Relaxed crystal structures

NpCoP (P-6m2), relaxed in r2SCAN:
{"group": "P-6m2", "cell": {"a": 3.943, "c": 3.826}, "sites": [["Np", "1a", 0, 0, 0], ["Co", "1d", "1/3", "2/3", 0.5], ["P", "1f", "2/3", "1/3", 0.5]]}

ZrFeP (Pnma), relaxed in PBE:
{"group": "Pnma", "cell": {"a": 6.318, "b": 3.757, "c": 7.066}, "sites": [["Zr", "4c", 0.0145, 0.25, 0.6858], ["Fe", "4c", 0.1458, 0.25, 0.0622], ["P", "4c", 0.2831, 0.25, 0.3884]]}

ZrOsP (Pnma), relaxed in PBE:
{"group": "Pnma", "cell": {"a": 6.47, "b": 3.922, "c": 7.343}, "sites": [["Zr", "4c", 0.0205, 0.25, 0.6783], ["Os", "4c", 0.1525, 0.25, 0.0604], ["P", "4c", 0.2774, 0.25, 0.3768]]}

ZrBeP (P63/mmc), relaxed in r2SCAN:
{"group": "P6_3/mmc", "cell": {"a": 3.629, "c": 7.201}, "sites": [["Zr", "2a", 0, 0, 0], ["Be", "2c", "1/3", "2/3", 0.25], ["P", "2d", "1/3", "2/3", 0.75]]}
